Crystal record: LaCd2SiN (Cmcm)

This crystal was modelled from LaMn2SiN (Cmcm; itself a constructed crystal) by replacing Mn by Cd.

Method
The geometry is from r2SCAN (VASP, 520 eV cutoff) under symmetry constraints. Single-point runs followed with LDA (GPAW). Values from PBEsol (VASP) follow a separate relaxation.

Computing times, on virtual CPUs of a shared Intel Xeon server
Method | k-points | One run
r2SCAN (VASP) | 9×9×4 | not given
PBEsol (VASP) | 9×9×4 | not given
LDA (GPAW) | 9×9×4 | 12 min on 8 CPUs
revTPSS (VASP) | 9×9×4 | not given
MS1 (VASP) | 9×9×4 | not given
HSE06 (VASP) | 5×5×3 | not given
One run is the wall time to compute the 10-atom cell from scratch, at fixed geometry with those k-points, plus any analysis of its bands, orbitals and charges, which differs between methods.

The cell's proportions changed by 24% as it relaxed. A machine-learned potential finds that this structure, once disturbed, distorts and gains at least 47 meV per atom. Optical values are for the mean permittivity over polarisations, from direct transitions, broadened by 0.1 eV or more, and lack excitons, local fields and phonons. They have a k-mesh of their own (12×12×6), which can leave them a few per cent off. Free electrons have Gaussian fillings of 0.2 eV here, and an assumed damping of 0.1 eV. In tests on known metals, the reflectance of orange or red light was typically 5 points off, but up to 30 in coloured ones such as copper and gold. In tests on known crystals, the index and extinction at 193 nm were typically 0.1 off, and at times 0.6. The density of states is a broadened average over interpolated bands, and can be 20% or more from the value at the Fermi level itself.

Properties
Formation energy (eV/atom): r2SCAN gives −0.345, PBEsol gives −0.295
Volume per atom (Å³): r2SCAN gives 19.92, PBEsol gives 19.25
Reflectance at 589 nm (%): r2SCAN gives 49.8, PBEsol gives 51.9
Refractive index at 589 nm: r2SCAN gives 3.99, PBEsol gives 3.63
Extinction coefficient at 193 nm: r2SCAN gives 1.79, PBEsol gives 1.76
Density of states at E_F (states/eV per atom): r2SCAN gives 0.17, PBEsol gives 0.25, LDA gives 0.24

It has no band gap in r2SCAN. The machine-learned potential MACE-MPA-0 has no result, as it relaxes the crystal to another structure.

Structure
Orthorhombic, Cmcm (No. 63), with a = 3.934 Å, b = 13.380 Å, c = 7.568 Å
N 4a (0, 0, 0)
Si 4c (0, 0.2640, 1/4)
Cd 8f (0, 0.1653, 0.550)
La 4c (0, 0.5257, 1/4)